Relaxed structures from a DFT study of these cases:
- bulk polar (Pca21) ZrO2; stress-free
- bulk CsCl-type RuAl; stress-free
- a shorted capacitor of polar (Pca21) ZrO2 (001) between RuAl(110) electrodes; 8 cation planes thick, CsCl-type RuAl strained to fit the film, abrupt single-domain model

They can include metastable forms, forms that only their symmetry keeps from distorting, and reference structures, such as a clean host or a free molecule. Many lattices were held, and may come from another functional. Learned potentials proposed many of the starting structures, and made any amorphous part.

A periodic stack of film and electrode (30 Al, 96 O, 30 Ru and 48 Zr atoms), relaxed in r2SCAN+rVV10 with its third lattice vector free:
204
Lattice="5.2694 0 0 0 15.1772 0 0.8467 -1.2561 31.0278" pbc="T T T"
Zr 2.534 2.684 0.034
Zr 2.474 7.646 0.061
Zr 5.024 10.061 0.139
O 3.531 1.027 0.713
O 0.838 1.652 0.655
O 3.41 6.006 0.683
O 0.745 6.668 0.715
O 0.78 11.749 0.71
O 3.37 11.104 0.78
O 4.075 3.658 1.228
O 1.392 9.074 1.201
O 4.092 13.713 1.189
O 1.465 14.192 1.162
O 1.427 4.028 1.282
O 4.023 8.628 1.311
Zr 2.869 -0.043 2.485
Zr 0.205 2.625 2.517
Zr 0.196 12.748 2.504
Zr 2.829 4.989 2.555
Zr 0.179 7.675 2.571
Zr 2.793 10.054 2.57
O 4.623 0.926 3.226
O 1.984 1.648 3.2
O 4.603 5.977 3.239
O 1.979 6.712 3.216
O 4.6 11.034 3.212
O 1.954 11.757 3.246
O 1.265 14.133 3.746
O 3.897 3.607 3.779
O 1.257 4.002 3.796
O 3.882 8.683 3.819
O 1.245 9.064 3.789
O 3.892 13.739 3.756
Zr 5.145 -0.077 5.059
Zr 2.504 2.624 5.074
Zr 5.139 4.977 5.088
Zr 2.502 7.691 5.095
Zr 5.129 10.059 5.088
Zr 2.502 12.766 5.063
O 3.364 0.91 5.742
O 0.726 1.644 5.741
O 3.35 5.967 5.747
O 0.714 6.709 5.746
O 3.353 11.039 5.746
O 0.723 11.774 5.75
O 4.068 3.605 6.326
O 1.436 4.007 6.33
O 4.067 8.673 6.345
O 1.432 9.075 6.337
O 4.074 13.727 6.32
O 1.438 14.133 6.315
Zr 2.836 -0.075 7.606
Zr 5.464 2.626 7.609
Zr 2.825 4.989 7.615
Zr 5.466 7.699 7.624
Zr 2.834 10.052 7.623
Zr 5.47 12.749 7.611
O 4.614 0.904 8.276
O 1.984 1.652 8.265
O 4.618 5.967 8.267
O 1.982 6.719 8.277
O 4.623 11.023 8.274
O 1.987 11.777 8.274
O 3.897 3.608 8.862
O 1.26 4.01 8.862
O 3.905 8.668 8.882
O 1.269 9.077 8.885
O 3.902 13.722 8.872
O 1.269 14.133 8.865
Zr 5.128 -0.088 10.147
Zr 2.498 2.626 10.135
Zr 5.133 4.995 10.138
Zr 2.495 7.709 10.161
Zr 5.133 10.051 10.166
Zr 2.499 12.748 10.155
O 3.343 0.898 10.802
O 0.699 1.658 10.778
O 3.332 5.957 10.778
O 0.706 6.725 10.805
O 3.336 11.006 10.788
O 0.702 11.796 10.783
O 4.055 3.608 11.392
O 1.421 4.01 11.39
O 4.059 8.658 11.424
O 1.426 9.083 11.438
O 4.06 13.717 11.427
O 1.423 14.141 11.41
Zr 5.448 2.612 12.643
Zr 2.816 4.998 12.645
Zr 2.835 -0.085 12.687
Zr 5.476 7.705 12.698
Zr 2.861 10.058 12.706
Zr 5.494 12.747 12.693
O 2.053 11.839 13.249
O 4.631 0.876 13.311
O 1.995 1.682 13.266
O 4.633 5.929 13.266
O 2.01 6.744 13.305
O 4.695 10.967 13.254
O 3.885 3.595 13.932
O 1.251 4.012 13.926
O 3.938 8.639 13.973
O 1.302 9.095 13.991
O 3.933 13.704 13.984
O 1.295 14.16 13.968
Zr 5.081 4.965 15.141
Zr 5.082 -0.102 15.229
Zr 2.439 2.617 15.156
Zr 2.478 7.722 15.219
Zr 5.139 10.067 15.236
Zr 2.507 12.747 15.218
O 3.298 10.935 15.623
O 0.643 6.736 15.692
O 0.672 11.874 15.655
O 3.283 0.888 15.755
O 0.672 1.665 15.765
O 3.318 5.938 15.77
O 3.916 3.592 16.51
O 1.3 4.032 16.515
O 4.01 8.604 16.511
O 1.347 14.18 16.52
O 1.366 9.081 16.598
O 3.983 13.709 16.619
Zr 5.344 2.625 17.647
Zr 5.446 7.576 17.615
Zr 2.763 5.01 17.655
Zr 2.961 10.015 17.719
Zr 5.565 12.724 17.685
Zr 2.718 -0.053 17.752
O 4.81 10.903 17.937
O 1.998 6.797 17.972
O 2.163 11.839 18.073
O 4.508 0.853 18.192
O 1.812 1.744 18.429
O 4.604 5.804 18.367
Ru 5.232 4.177 19.872
Ru 3.501 1.531 20
Al 2.259 11.67 19.991
Ru 1.721 6.641 20.061
Ru 3.323 9.091 20.126
Ru 4.918 11.562 20.065
Ru 1.701 14.16 20.127
Al 0.92 1.536 20.163
Al 4.269 6.616 20.154
Al 0.697 9.09 20.233
Al 4.345 14.119 20.211
Al 2.557 4.067 20.334
Al 2.594 0.293 22.139
Ru 5.198 0.297 22.106
Al 4.331 2.819 22.081
Al 0.804 5.318 22.143
Ru 1.594 10.421 22.141
Ru 3.351 12.862 22.122
Ru 1.67 2.776 22.174
Ru 3.444 5.359 22.227
Al 2.487 7.846 22.198
Ru 5.152 7.787 22.199
Al 4.228 10.354 22.184
Al 0.694 12.875 22.159
Ru 3.414 1.531 24.183
Ru 5.172 4.038 24.19
Al 0.772 9.111 24.191
Ru 3.406 9.104 24.205
Al 2.512 11.648 24.205
Ru 5.137 11.622 24.209
Ru 1.666 14.165 24.178
Al 4.298 14.18 24.169
Al 0.765 1.487 24.251
Al 2.532 4.048 24.261
Ru 1.661 6.571 24.25
Al 4.298 6.57 24.284
Al 4.287 2.756 26.199
Ru 1.655 10.378 26.228
Al 0.755 12.865 26.207
Ru 5.111 0.21 26.336
Al 2.503 0.284 26.255
Ru 1.621 2.762 26.324
Al 0.799 5.303 26.284
Ru 3.434 5.296 26.33
Al 2.584 7.863 26.263
Ru 5.213 7.853 26.279
Al 4.281 10.375 26.284
Ru 3.415 12.93 26.272
Al 5.945 9.282 28.145
Al 2.605 11.524 28.141
Ru 1.493 -1.055 28.28
Al 0.821 1.374 28.328
Ru 3.387 1.628 28.326
Ru 5.01 4.072 28.303
Ru 1.876 6.555 28.328
Al 4.521 6.6 28.33
Al 4.071 -0.929 28.393
Al 2.347 4.096 28.359
Ru 3.401 9.034 28.376
Ru 5.189 11.756 28.376
O 1.64 8.471 29.469
O 5.069 2.232 29.607
O 1.776 12.313 29.606
O 2.427 2.943 29.811
O 4.296 13.079 29.824
O 4.401 7.727 29.85
Zr 6.041 13.867 30.949
Zr 6.01 3.726 31.011
Zr 3.379 11.53 31.008
